Relaxed crystal structures

Li2CaSiS4 (I-42m), relaxed in r2SCANh:
{"group": "I-42m", "cell": {"a": 6.425, "c": 7.478}, "sites": [["Li", "4d", 0, 0.5, 0.25], ["Ca", "2a", 0, 0, 0], ["Si", "2b", 0, 0, 0.5], ["S", "8i", 0.1925, 0.1925, 0.3393]]}

Li2BeSiO4 (I-42m), relaxed in r2SCANh:
{"group": "I-42m", "cell": {"a": 3.935, "c": 8.822}, "sites": [["Li", "4d", 0, 0.5, 0.25], ["Be", "2a", 0, 0, 0], ["Si", "2b", 0, 0, 0.5], ["O", "8i", 0.246, 0.246, 0.3974]]}

Li3PS4 (I-42m), relaxed in r2SCANh:
{"group": "I-42m", "cell": {"a": 5.563, "c": 10.092}, "sites": [["Li", "4d", 0, 0.5, 0.25], ["Li", "2a", 0, 0, 0], ["P", "2b", 0, 0, 0.5], ["S", "8i", 0.2123, 0.2123, 0.383]]}

NaLi3Cl4 (I-42m), relaxed in r2SCANh:
{"group": "I-42m", "cell": {"a": 5.703, "c": 11.025}, "sites": [["Li", "4d", 0, 0.5, 0.25], ["Li", "2a", 0, 0, 0], ["Na", "2b", 0, 0, 0.5], ["Cl", "8i", 0.2711, 0.2711, 0.3657]]}

Li4Br3Cl (I-42m), relaxed in r2SCANh:
{"group": "I-42m", "cell": {"a": 5.753, "c": 11.502}, "sites": [["Br", "4d", 0, 0.5, 0.25], ["Br", "2a", 0, 0, 0], ["Cl", "2b", 0, 0, 0.5], ["Li", "8i", 0.2389, 0.2389, 0.3796]]}

Li4BrCl3 (I-42m), relaxed in r2SCANh:
{"group": "I-42m", "cell": {"a": 5.564, "c": 11.115}, "sites": [["Cl", "4d", 0, 0.5, 0.25], ["Cl", "2a", 0, 0, 0], ["Br", "2b", 0, 0, 0.5], ["Li", "8i", 0.2611, 0.2611, 0.3702]]}

Li4ICl3 (I-42m), relaxed in r2SCANh:
{"group": "I-42m", "cell": {"a": 5.742, "c": 11.256}, "sites": [["Cl", "4d", 0, 0.5, 0.25], ["Cl", "2a", 0, 0, 0], ["I", "2b", 0, 0, 0.5], ["Li", "8i", 0.2763, 0.2763, 0.3634]]}

Li4Br3Cl (Pm), relaxed in r2SCANh:
{"group": "Pm", "cell": {"a": 7.083, "b": 4.088, "c": 6.566, "beta": 90.02}, "sites": [["Cl", "1a", 0.828, 0, 0], ["Br", "1b", 0.3303, 0.5, 0.0019], ["Br", "1a", 0.1574, 0, 0.5032], ["Br", "1b", 0.667, 0.5, 0.5015], ["Li", "1a", 0.8279, 0, 0.3614], ["Li", "1b", 0.3299, 0.5, 0.3857], ["Li", "1a", 0.1484, 0, 0.8887], ["Li", "1b", 0.6761, 0.5, 0.8906]]}

Li4Br3Cl (R-3m), relaxed in r2SCANh:
{"group": "R-3m", "cell": {"a": 3.815, "c": 37.331}, "sites": [["Cl", "3a", 0, 0, 0], ["Br", "3b", 0, 0, 0.5], ["Br", "6c", 0, 0, 0.252], ["Li", "6c", 0, 0, 0.124], ["Li", "6c", 0, 0, 0.3719]]}
